Relaxed crystal structures

ScTe4 (P4/mcc), relaxed in r2SCAN+rVV10:
{"group": "P4/mcc", "cell": {"a": 6.384, "c": 7.654}, "sites": [["Sc", "2a", 0, 0, 0.25], ["Te", "8m", 0.151, 0.3346, 0]]}
